Computed properties of Fr2K3I2Br3 (C2/m)

Fr2K3I2Br3 was derived from Fr2Li3I5 (C2/m; itself a constructed crystal) by replacing 60% of the I by Br in an ordered pattern, then replacing Li by K.

Method
r2SCAN: meta-GGA DFT (our DFT code), gave the structure
HSE06: hybrid DFT (our DFT code), relaxed for itself
PBEsol: plane-wave DFT (our DFT code), relaxed for itself

Computing times, on virtual CPUs of a shared AMD EPYC server
Method | k-points | One run
r2SCAN (our DFT code) | 5×5×5 | 80 s on 2 CPUs
PBEsol (our DFT code) | 5×5×5 | 1.9 min on 1 CPU
r2SCAN+SOC (our DFT code) | 5×5×5 | 1.9 min on 4 CPUs
DD-PBE0 (VASP) | 3×3×3 | not given
HSE06 (our DFT code) | 3×3×3 | 95 s on 2 CPUs
One run is the wall time to compute the 10-atom cell from scratch, at fixed geometry with those k-points, plus any analysis of its bands, orbitals and charges, which differs between methods. One run of DD-PBE0 (VASP) leaves out the run for its permittivity. Semilocal runs correct the energies, forces and stresses of HSE06 (our DFT code) for a coarse k-mesh, and a single run's time leaves them out.

An atom moved by 1.2 Å as the cell relaxed, so its bonds may not be those that it was built with. The cell's proportions changed by 29% as it relaxed. Spin-orbit coupling is left out of the properties listed below, though the crystal holds I. The formation energy's elemental references include the Br2 molecule and the I2 molecule. The HSE06 k-mesh is coarse, which can put its gap about 0.05 eV off.

Structure
data_Fr2K3I2Br3
_symmetry_space_group_name_H-M 'C2/m'
_symmetry_Int_Tables_number 12
_cell_length_a 18.059
_cell_length_b 4.971
_cell_length_c 12.817
_cell_angle_alpha 90
_cell_angle_beta 125.99
_cell_angle_gamma 90
loop_
_atom_site_label
_atom_site_fract_x
_atom_site_fract_y
_atom_site_fract_z
K1 0 0 0
K2 0.6055 0 0.3711
Br1 0 0.5 0.5
I1 0.203 0 0.307
Br2 0.413 0 0.0846
Fr1 0.1657 0 0.7737

Stability
At 0 K, r2SCAN finds no imaginary vibration at the zone centre.

Properties
Property | r2SCAN | HSE06 | PBEsol
Band gap (eV) | 4.25 | 4.70 | 3.68
Formation energy (eV/atom) | −1.933 | −1.791 | −1.719
Volume per atom (Å³) | 46.54 | 47.59 | 44.48
Mean static permittivity | 5.7 | n/a | 6.4
Bulk modulus (GPa) | n/a | n/a | 11
Harmonic-mean electron mass (m_e) | 0.368 | 0.363 | 0.339

In r2SCAN the gap is direct; the valence edge is mainly I p. The hybrid DD-PBE0 in the program VASP disagrees on the band gap, giving 6.35 eV.